Relaxed structures: Si0.125Ge0.875/Ge0.9375Sn0.0625 on Ge0.9375Sn0.0625(001)

Each layer is strained to the substrate's lattice, and an alloy is one quasirandom cell.

Bulk Si0.125Ge0.875, strained in its (001) plane (28 Ge and 4 Si atoms), relaxed in r2SCAN+rVV10:
32
Lattice="8.0681 0 0 0 8.0681 0 0 0 11.1108" pbc="T T T"
Si 0.027 0.006 0.724
Ge 4.006 0.029 0.694
Ge 0.001 4.03 0.701
Ge 4.033 4.005 0.67
Si 1.999 0.009 2.061
Ge 6.071 0.01 2.06
Ge 2.025 4.026 2.083
Ge 6.042 4.025 2.084
Ge 2.016 6.084 3.435
Ge 2.04 1.985 3.465
Ge 6.027 2.012 3.49
Ge 6.051 6.056 3.458
Si 4.029 2.008 4.847
Ge 4.029 6.059 4.846
Ge 0.004 2.013 4.855
Ge 0.004 6.056 4.855
Ge 4.034 0.028 6.225
Ge 4.03 4.005 6.219
Ge 0 0.005 6.257
Ge 0.004 4.029 6.251
Ge 2.026 0.009 7.638
Ge 6.042 0.009 7.639
Ge 2.022 4.025 7.645
Ge 6.046 4.025 7.646
Ge 2.018 6.055 9.027
Ge 6.052 6.059 9.034
Ge 2.042 2.012 9.057
Ge 6.027 2.008 9.065
Ge 0.005 1.985 10.447
Si 4.03 2.012 10.423
Ge 0.006 6.084 10.446
Ge 4.03 6.056 10.422

Bulk Ge0.9375Sn0.0625, strained in its (001) plane (Ge0.9375Sn0.0625), relaxed in r2SCAN+rVV10:
{"group": "C2", "cell": {"a": 11.41, "b": 11.41, "c": 11.426, "beta": 90.0}, "sites": [["Ge", "2a", 0, 0.2521, 0], ["Ge", "2a", 0, 0.7501, 0], ["Ge", "2b", 0, 0.2504, 0.5], ["Ge", "2b", 0, 0.7384, 0.5], ["Ge", "4c", 0.0012, 0.4987, 0.7518], ["Ge", "4c", 0.0055, 0.0053, 0.7566], ["Ge", "4c", 0.1231, 0.3752, 0.3729], ["Ge", "4c", 0.1232, 0.3749, 0.8771], ["Ge", "4c", 0.1248, 0.1269, 0.1231], ["Ge", "4c", 0.1249, 0.623, 0.1229], ["Ge", "4c", 0.1251, 0.1274, 0.628], ["Ge", "4c", 0.1254, 0.6225, 0.6263], ["Ge", "4c", 0.127, 0.8751, 0.8769], ["Ge", "4c", 0.2442, 0.2459, 0.7588], ["Ge", "4c", 0.245, 0.5054, 0.4927], ["Ge", "4c", 0.2491, 0.4991, 0.9981], ["Ge", "4c", 0.2499, 0.25, 0.2502], ["Sn", "4c", 0.1266, 0.8751, 0.3734]]}

A superlattice of the two layers (87 Ge, 7 Si and 2 Sn atoms), relaxed in r2SCAN:
96
Lattice="8.0681 0 0 0 8.0681 0 0 0 33.8054" pbc="T T T"
Ge 4.035 4.037 0.644
Ge 0 4.038 0.673
Si 0.025 8.066 0.707
Ge 4.01 8.066 0.678
Si 1.999 0.001 2.045
Ge 6.072 0.001 2.049
Ge 2.025 4.035 2.06
Ge 6.044 4.034 2.063
Ge 2.043 1.987 3.444
Ge 2.015 6.083 3.431
Ge 6.025 2.014 3.469
Ge 6.053 6.055 3.457
Ge 0.004 2.014 4.841
Si 4.029 2.009 4.836
Ge 4.029 6.059 4.843
Ge 0.005 6.054 4.856
Ge 4.034 0.03 6.224
Ge 4.029 4.004 6.219
Ge 0 0.009 6.256
Ge 0.004 4.026 6.251
Ge 2.026 0.01 7.643
Ge 6.042 0.01 7.644
Ge 2.022 4.023 7.649
Ge 6.046 4.023 7.65
Ge 2.018 6.054 9.036
Ge 6.051 6.059 9.044
Ge 2.042 2.013 9.068
Ge 6.027 2.008 9.076
Si 4.029 2.012 10.439
Ge 4.03 6.055 10.438
Ge 0.006 1.986 10.463
Ge 0.006 6.082 10.462
Ge 4.005 0.029 11.824
Ge 0.001 4.029 11.837
Ge 4.032 4.004 11.806
Si 0.028 0.006 11.853
Si 1.998 0.01 13.197
Ge 6.071 0.01 13.192
Ge 2.025 4.024 13.226
Ge 6.042 4.023 13.225
Ge 2.038 1.981 14.615
Ge 6.028 2.005 14.633
Ge 2.018 6.087 14.578
Ge 6.048 6.061 14.596
Ge 0 2.007 16.014
Si 4.032 2 15.999
Ge 0 6.06 15.995
Ge 4.032 6.067 15.993
Ge 4.035 0.024 17.395
Ge 4.036 4.01 17.353
Ge 8.065 4.038 17.395
Ge 8.066 8.063 17.426
Ge 2.025 0 18.82
Ge 6.041 0 18.825
Ge 2.028 4.034 18.767
Ge 6.039 4.033 18.801
Ge 2.026 2.044 20.19
Ge 6.04 2.022 20.225
Ge 2.026 6.023 20.199
Ge 6.039 6.045 20.233
Ge 0.017 2.037 21.589
Ge 4.014 2.036 21.635
Ge 0.016 6.029 21.621
Ge 4.014 6.03 21.642
Ge 0.081 0.021 22.965
Ge 3.945 0 23.009
Ge 0.001 4.008 23.051
Ge 4.032 4.031 23.092
Ge 1.993 0.021 24.477
Sn 6.065 0.016 24.494
Ge 1.997 4.017 24.487
Ge 6.071 4.008 24.497
Ge 2.014 2.023 25.945
Ge 6.146 5.954 25.945
Ge 1.933 6.052 25.858
Ge 6.048 2.104 26.032
Ge 0.017 2.038 27.4
Ge 4.014 2.046 27.417
Ge 0.026 6.03 27.391
Sn 4.018 6.033 27.4
Ge 0.003 0.002 28.792
Ge 0.027 4.033 28.837
Ge 4.035 0.09 28.878
Ge 4.013 3.953 28.937
Ge 1.998 0.02 30.246
Ge 6.074 0.021 30.244
Ge 1.992 4.017 30.308
Ge 6.081 4.018 30.274
Ge 1.986 2.001 31.698
Ge 6.085 2.004 31.692
Ge 2.008 6.069 31.663
Ge 6.063 6.068 31.657
Ge 0.003 1.978 33.134
Ge 4.034 2.006 33.06
Ge 0.004 6.092 33.099
Ge 4.034 6.064 33.054
